Relaxed structures: P63/mmc GaS(0001) on Pnnm InS(101)

6 cells of GaS(0001) on 1 of InS(101), with [1-100] along [10-1]; the film is strained by −0.3% and −3.5% in the plane and +1.3% along its normal. The learned potential PET-MAD placed the film on the substrate, for up to three pairs of terminations. DFT then relaxed up to 6 Å on each side of the interface, with the rest of the substrate held and the rest of the film rigid, and the same atoms of each slab alone.

The strained slab of P63/mmc GaS(0001) alone (36 Ga and 36 S atoms), relaxed in r2SCAN+rVV10:
72
Lattice="5.9813 0 0 0 10.6999 0 0 0 33.6" pbc="T T F"
S 0.341 1.776 6.641
S 3.332 3.56 6.643
S 0.342 5.343 6.642
S 3.333 7.128 6.642
S 0.34 8.909 6.641
S 3.332 10.693 6.641
Ga 2.357 1.776 7.748
Ga 5.348 3.56 7.748
Ga 2.357 5.344 7.748
Ga 5.348 7.126 7.747
Ga 2.356 8.911 7.747
Ga 5.347 10.693 7.748
Ga 2.357 1.776 10.183
Ga 5.348 3.56 10.182
Ga 2.358 5.343 10.182
Ga 5.348 7.127 10.182
Ga 2.358 8.91 10.181
Ga 5.348 10.693 10.182
S 0.342 1.776 11.287
S 3.333 3.56 11.287
S 0.342 5.343 11.287
S 3.333 7.126 11.287
S 0.342 8.91 11.287
S 3.333 10.693 11.287
S 2.367 1.773 14.479
S 5.358 3.556 14.479
S 2.367 5.34 14.479
S 5.358 7.123 14.479
S 2.367 8.906 14.479
S 5.358 10.69 14.479
Ga 0.355 1.773 15.583
Ga 3.345 3.556 15.583
Ga 0.355 5.34 15.583
Ga 3.345 7.123 15.583
Ga 0.355 8.906 15.583
Ga 3.345 10.69 15.583
Ga 0.35 1.773 18.018
Ga 3.341 3.556 18.018
Ga 0.35 5.34 18.018
Ga 3.341 7.123 18.018
Ga 0.35 8.906 18.018
Ga 3.341 10.69 18.018
S 2.363 1.773 19.124
S 5.354 3.557 19.124
S 2.363 5.34 19.124
S 5.354 7.123 19.124
S 2.363 8.906 19.124
S 5.354 10.69 19.124
S 0.346 1.777 22.315
S 3.337 3.56 22.315
S 0.346 5.343 22.315
S 3.337 7.127 22.315
S 0.346 8.91 22.315
S 3.337 10.693 22.315
Ga 2.363 1.776 23.416
Ga 5.354 3.56 23.416
Ga 2.363 5.343 23.416
Ga 5.354 7.126 23.416
Ga 2.363 8.91 23.416
Ga 5.354 10.693 23.416
Ga 2.364 1.775 25.857
Ga 5.354 3.558 25.857
Ga 2.364 5.341 25.857
Ga 5.354 7.125 25.857
Ga 2.364 8.908 25.857
Ga 5.354 10.691 25.857
S 0.349 1.776 26.965
S 3.34 3.559 26.965
S 0.349 5.343 26.965
S 3.34 7.126 26.965
S 0.349 8.909 26.965
S 3.34 10.693 26.965
